Relaxed structures: R-3m TlBiS2(10-14) on Fd-3m ZnGa2O4(100)

2 cells of TlBiS2(10-14) on 2 of ZnGa2O4(100), with [1-210] along [001]; the film is strained by +1.5% and −4.8% in the plane and +0.8% along its normal. The learned potential PET-MAD placed the film on the substrate, for up to three pairs of terminations. DFT then relaxed up to 6 Å on each side of the interface, with the rest of the substrate held and the rest of the film rigid, and the same atoms of each slab alone.

The interface (16 Bi, 36 Ga, 72 O, 32 S, 16 Tl and 18 Zn atoms), relaxed in r2SCAN+rVV10:
190
Lattice="5.8848 5.8848 0 -5.8848 5.8848 0 0 0 56" pbc="T T F"
O 1.332 3.342 6.511
O 1.332 9.227 6.511
O -1.476 5.254 6.899
O 4.409 5.254 6.899
Ga -0.07 4.226 6.983
Ga -0.07 10.111 6.983
Zn 2.412 2.984 7.979
Zn 2.412 8.868 7.979
Ga -1.542 5.882 8.7
Ga 4.343 5.882 8.7
O -0.055 1.241 8.829
O -0.055 7.126 8.829
O 0.041 4.487 8.915
O -3.038 7.221 8.917
O 2.846 7.221 8.917
O 0.041 10.371 8.915
O -3.064 4.586 9.055
O 2.821 4.586 9.055
Ga -4.55 5.909 9.145
Ga 1.335 5.909 9.145
Zn -0.014 2.815 9.982
Zn -0.014 8.7 9.982
O -1.639 5.894 10.86
O 4.246 5.894 10.86
Ga -2.931 4.426 11.013
Ga 2.954 4.426 11.013
O -4.287 5.915 11.023
O 1.597 5.915 11.023
Ga -2.916 7.355 11.012
Ga 2.969 7.355 11.012
O -1.614 2.94 11.097
O 1.618 2.926 11.097
O -1.614 8.825 11.097
O 1.618 8.811 11.097
Zn -0.081 5.884 12.057
Zn 5.804 5.884 12.057
O -2.942 4.279 12.992
O 2.942 4.279 12.992
O -2.942 7.49 12.992
O 2.942 7.49 12.992
Ga -1.471 2.942 13.087
Ga 1.471 2.942 13.087
Ga -1.471 8.827 13.087
Ga 1.471 8.827 13.087
O 0 1.605 13.182
O 0 4.279 13.182
O 0 7.49 13.182
O 0 10.164 13.182
Zn -2.942 5.885 14.127
Zn 2.942 5.885 14.127
O -1.337 2.942 15.072
O 1.337 2.942 15.072
O -1.337 8.827 15.072
O 1.337 8.827 15.072
Ga 0 1.471 15.167
Ga 0 4.414 15.167
Ga 0 7.356 15.167
Ga 0 10.298 15.167
O -4.548 5.885 15.262
O -1.337 5.885 15.262
O 1.337 5.885 15.262
O 4.548 5.885 15.262
Zn -2.942 2.942 16.208
Zn 2.942 2.942 16.208
O 0 1.337 17.153
O 0 4.548 17.153
Ga -4.414 5.885 17.248
Ga -1.471 5.885 17.248
Ga 1.471 5.885 17.248
Ga 4.414 5.885 17.248
O 0 7.222 17.153
O 0 10.433 17.153
O -2.942 4.548 17.343
O 2.942 4.548 17.343
O -2.942 7.222 17.343
O 2.942 7.222 17.343
Zn 0 2.942 18.288
Zn 0 8.827 18.288
O -4.279 5.885 19.234
O -1.605 5.885 19.234
O 1.605 5.885 19.234
O 4.279 5.885 19.234
Ga -2.942 4.414 19.329
Ga 2.942 4.414 19.329
Ga -2.942 7.356 19.329
Ga 2.942 7.356 19.329
O -1.605 2.942 19.424
O 1.605 2.942 19.424
O -1.605 8.827 19.424
O 1.606 8.827 19.424
Zn 0.002 5.939 20.365
Zn 0.001 11.689 20.365
O -2.94 4.269 21.313
O 2.944 4.274 21.316
O -2.923 7.505 21.312
O 2.934 7.501 21.317
O 0.008 1.612 21.375
Ga -1.478 2.946 21.367
Ga 1.482 2.94 21.373
O 0.009 4.276 21.425
Ga -1.461 8.845 21.438
Ga 1.459 8.826 21.465
O -0.02 7.501 21.562
O 0.01 10.129 21.552
Zn -2.817 5.888 22.404
Zn 3.015 5.887 22.435
Ga -0.021 1.397 23.27
Ga -0.003 4.439 23.346
O -1.301 2.919 23.368
O 1.263 2.909 23.352
O 4.662 5.883 23.436
O -4.467 5.938 23.521
O -1.387 8.841 23.517
O 1.315 8.805 23.476
O -1.255 5.824 23.555
O 1.353 5.87 23.565
Ga -0.086 7.331 23.578
Ga -0.054 10.3 23.657
Zn 2.83 2.99 24.626
Zn 3.009 8.62 24.557
Ga -3.961 5.723 25.314
Ga 1.931 5.94 25.403
O 3.304 7.054 25.623
O 0.32 10.641 25.557
O 1.873 4.203 25.785
O -3.256 7.331 25.782
S 0.118 7.233 26.1
S -2.546 4.25 26.328
Bi 0.679 9.656 27.498
Bi -2.216 6.894 27.673
Tl 0.768 3.724 27.827
Tl 3.84 7.042 27.958
S -4.934 6.471 28.226
S -1.982 9.521 28.178
S -1.667 6.262 30.618
S 1.256 9.167 30.554
Tl 1.421 6.087 30.838
Tl -1.526 3.186 30.948
Bi -4.482 6.073 30.967
Bi -1.51 9.047 30.976
S 1.527 3.022 31.167
S 4.48 5.984 31.194
S -4.411 6.036 33.761
S -1.468 8.978 33.761
Bi 1.602 2.963 33.93
Tl -1.339 5.906 33.931
Bi 4.544 5.905 33.93
Tl 1.603 8.849 33.931
S -1.217 2.832 34.095
S 1.725 5.774 34.095
S 1.651 2.917 36.77
S 4.594 5.859 36.77
Bi -1.164 2.786 36.939
Tl -4.105 5.729 36.941
Bi 1.779 5.728 36.939
Tl -1.162 8.672 36.941
S -1.04 5.597 37.104
S 1.902 8.539 37.104
S -1.114 2.74 39.779
S 1.828 5.682 39.779
Bi -0.987 5.551 39.949
Bi 1.956 8.494 39.949
Tl 1.957 2.61 39.95
Tl 4.899 5.552 39.95
S -3.805 5.42 40.114
S -0.863 8.362 40.114
S -0.937 5.505 42.789
S 2.005 8.447 42.789
Tl -0.808 2.433 42.959
Bi -3.752 5.374 42.958
Tl 2.134 5.375 42.959
Bi -0.81 8.317 42.958
S 2.256 2.3 43.123
S 5.199 5.243 43.123
Tl -0.581 5.142 45.944
S -3.641 5.258 45.868
Tl 2.362 8.084 45.944
S -0.698 8.2 45.868
Bi -3.461 8.024 46.076
Bi -0.519 10.966 46.076
S -0.448 2.064 46.253
S 2.494 5.006 46.253
Bi -0.497 2.127 48.84
Bi 2.445 5.07 48.84
S -3.481 8.035 48.76
S -0.539 10.977 48.76
S -0.298 4.859 48.936
S 2.645 7.801 48.936
Tl -3.382 5.001 49.436
Tl -0.44 7.944 49.436

The strained slab of R-3m TlBiS2(10-14) alone (16 Bi, 32 S and 16 Tl atoms), relaxed in r2SCAN+rVV10:
64
Lattice="5.8848 5.8848 0 -5.8848 5.8848 0 0 0 35.84" pbc="T T F"
Tl 1.202 3.365 7.153
Tl 4.144 6.307 7.152
S -1.875 3.503 7.47
Bi -1.682 6.242 7.533
S 1.068 6.446 7.471
Bi 1.262 9.184 7.533
S -4.575 6.206 7.621
S -1.633 9.147 7.622
S -1.748 6.319 10.122
S 1.194 9.261 10.122
Bi -4.604 6.232 10.295
Bi -1.662 9.175 10.295
S 1.443 3.128 10.475
Tl -1.611 3.239 10.452
S 4.386 6.07 10.475
Tl 1.332 6.181 10.452
S -4.44 6.07 13.237
S -1.498 9.013 13.237
Bi 1.572 2.997 13.407
Tl -1.369 5.941 13.408
Bi 4.514 5.94 13.407
Tl 1.574 8.883 13.408
S -1.247 2.866 13.572
S 1.696 5.808 13.572
S 1.622 2.951 16.247
S 4.564 5.893 16.247
Bi -1.193 2.82 16.416
Tl -4.134 5.764 16.417
Bi 1.749 5.763 16.416
Tl -1.192 8.706 16.417
S -1.07 5.631 16.581
S 1.873 8.574 16.581
S -1.144 2.774 19.256
S 1.799 5.716 19.256
Tl 1.928 2.644 19.427
Bi -1.016 5.586 19.425
Tl 4.87 5.587 19.427
Bi 1.926 8.528 19.425
S -3.835 5.454 19.59
S -0.893 8.397 19.59
S -0.967 5.539 22.265
S 1.976 8.482 22.265
Tl -0.838 2.467 22.436
Bi -3.782 5.409 22.435
Tl 2.105 5.41 22.436
Bi -0.839 8.351 22.435
S 2.227 2.335 22.599
S 5.169 5.277 22.599
S -3.67 5.292 25.344
S -0.728 8.234 25.344
Tl -0.61 5.176 25.42
Tl 2.332 8.119 25.42
Bi -3.491 8.058 25.552
Bi -0.548 11.001 25.552
S -0.478 2.098 25.73
S 2.465 5.04 25.73
S -3.511 8.069 28.236
S -0.568 11.011 28.236
Bi -0.527 2.162 28.317
Bi 2.416 5.104 28.317
S -0.327 4.893 28.413
S 2.615 7.835 28.413
Tl -3.411 5.036 28.913
Tl -0.469 7.978 28.913

The interface (16 Bi, 36 Ga, 72 O, 32 S, 16 Tl and 18 Zn atoms), relaxed in r2SCAN+rVV10:
190
Lattice="5.8848 5.8848 0 -5.8848 5.8848 0 0 0 56" pbc="T T F"
O 1.43 2.676 6.631
O 1.43 8.561 6.631
O -1.661 3.878 6.65
O -1.661 9.763 6.65
Ga -0.043 3.439 6.993
Ga -0.043 9.323 6.993
Zn -2.963 2.997 7.686
Zn 2.922 2.997 7.686
O 0.058 4.543 8.74
O 0.058 10.428 8.74
O -0.057 1.24 8.788
O -0.057 7.125 8.788
Ga -1.454 5.833 8.937
Ga 4.431 5.833 8.937
O -2.935 7.192 8.913
O 2.95 7.193 8.913
O -2.989 4.616 8.995
O 2.896 4.616 8.995
Ga -4.465 5.943 8.991
Ga 1.42 5.943 8.991
Zn 0.006 2.873 9.917
Zn 0.006 8.758 9.917
O -4.28 5.912 10.924
O -1.612 5.873 10.896
O 1.605 5.912 10.924
O 4.273 5.873 10.896
Ga -2.921 7.365 10.949
Ga 2.963 7.365 10.949
O -1.606 2.945 11.043
O 1.61 2.937 11.046
Ga -2.958 4.418 10.968
Ga 2.927 4.418 10.968
O -1.606 8.83 11.043
O 1.61 8.822 11.046
Zn -0.013 5.886 12.032
Zn 5.872 5.886 12.032
O -2.942 4.279 12.944
O 2.942 4.279 12.944
O -2.942 7.49 12.944
O 2.942 7.49 12.944
Ga -1.471 2.942 13.039
Ga 1.471 2.942 13.039
Ga -1.471 8.827 13.039
Ga 1.471 8.827 13.039
O 0 1.605 13.134
O 0 4.279 13.134
O 0 7.49 13.134
O 0 10.164 13.134
Zn -2.942 5.885 14.079
Zn 2.942 5.885 14.079
O -1.337 2.942 15.025
O 1.337 2.942 15.025
O -1.337 8.827 15.025
O 1.337 8.827 15.025
Ga 0 1.471 15.12
Ga 0 4.414 15.12
Ga 0 7.356 15.12
Ga 0 10.298 15.12
O -4.548 5.885 15.215
O -1.337 5.885 15.215
O 1.337 5.885 15.215
O 4.548 5.885 15.215
Zn -2.942 2.942 16.16
Zn 2.942 2.942 16.16
O 0 1.337 17.105
O 0 4.548 17.105
O 0 7.222 17.105
O 0 10.433 17.105
Ga -4.414 5.885 17.2
Ga -1.471 5.885 17.2
Ga 1.471 5.885 17.2
Ga 4.414 5.885 17.2
O -2.942 4.548 17.295
O 2.942 4.548 17.295
O -2.942 7.222 17.295
O 2.942 7.222 17.295
Zn 0 2.942 18.241
Zn 0 8.827 18.241
O -4.279 5.885 19.186
O -1.605 5.885 19.186
O 1.605 5.885 19.186
O 4.279 5.885 19.186
Ga -2.942 4.414 19.281
Ga 2.942 4.414 19.281
Ga -2.942 7.356 19.281
Ga 2.942 7.356 19.281
O -1.605 2.942 19.376
O 1.605 2.942 19.376
O -1.605 8.827 19.376
O 1.606 8.827 19.376
Zn -0.001 0.001 20.293
Zn -0.001 5.884 20.291
Ga -1.474 2.935 21.337
O -2.942 4.285 21.283
O 2.939 4.289 21.288
O -2.945 7.482 21.285
O 2.938 7.481 21.285
O 0.034 1.62 21.391
Ga 1.495 2.948 21.37
O 0.021 4.267 21.391
O 0.009 7.486 21.401
Ga -1.48 8.823 21.355
Ga 1.473 8.828 21.357
O 0.001 10.159 21.389
Zn -2.918 5.89 22.5
Zn 2.959 5.881 22.518
Ga 0.01 1.43 23.321
O -1.285 2.938 23.318
Ga -0.026 4.451 23.316
Ga -0.042 7.311 23.342
O -1.303 8.822 23.341
O 1.246 8.834 23.327
Ga -0.066 10.342 23.328
O 1.27 2.945 23.396
O 4.654 5.927 23.433
O -1.244 5.866 23.465
O -4.585 5.853 23.683
O 1.286 5.855 23.704
Zn -2.902 2.968 24.363
Zn -2.886 8.846 24.645
O 3.252 4.566 25.543
Ga 1.992 5.814 25.599
Ga -3.857 5.85 25.562
O -2.873 7.3 25.62
O 2.535 7.518 25.595
O -3.06 4.253 25.718
Bi 1.94 8.693 27.413
S -5.035 5.703 27.49
S 1.055 5.885 27.654
Tl 1.574 2.771 27.782
Bi 4.193 5.457 27.917
Tl -1.759 5.738 28.035
S -1.517 2.575 28.056
S -1.337 8.741 28.149
S 4.456 5.639 30.591
S 1.442 8.668 30.687
Tl -4.265 5.847 30.822
Bi -1.255 8.769 30.812
Tl -1.401 2.811 30.975
Bi 1.545 5.863 31.026
S 1.674 3.076 31.087
S -1.156 5.902 31.095
S 1.686 5.94 33.717
S -1.257 8.882 33.717
Bi 1.816 3.125 33.887
Bi -1.126 6.067 33.887
Tl 4.758 6.069 33.888
Tl 1.815 9.011 33.888
S -0.995 3.248 34.051
S -3.937 6.191 34.051
S 1.863 3.174 36.726
S -1.08 6.117 36.726
Bi -0.949 3.302 36.896
Bi -3.891 6.244 36.896
Tl 1.992 6.246 36.897
Tl -0.95 9.188 36.897
S 5.067 6.368 37.061
S 2.125 9.31 37.061
S -0.903 3.351 39.736
S -3.845 6.294 39.736
Tl 2.169 3.48 39.907
Tl -0.773 6.423 39.907
Bi 5.113 6.421 39.905
Bi 2.17 9.364 39.905
S 2.302 6.545 40.07
S -0.641 9.487 40.07
S 5.159 6.471 42.745
S 2.217 9.413 42.745
Tl -0.596 3.657 42.916
Tl -3.538 6.6 42.916
Bi 2.347 6.598 42.915
Bi -0.595 9.541 42.915
S 2.479 3.779 43.079
S -0.464 6.722 43.079
S 2.464 6.71 45.824
S -0.478 9.652 45.824
Tl -0.363 0.942 45.9
Tl -3.305 3.885 45.9
Bi 2.64 3.947 46.032
Bi -0.302 6.889 46.032
S -0.227 4.017 46.21
S -3.169 6.96 46.21
S 2.63 3.927 48.716
S -0.313 6.869 48.716
Bi -0.29 3.969 48.797
Bi -3.233 6.911 48.797
S -0.079 1.226 48.892
S -3.022 4.168 48.892
Tl 2.72 6.968 49.393
Tl -0.222 9.911 49.393
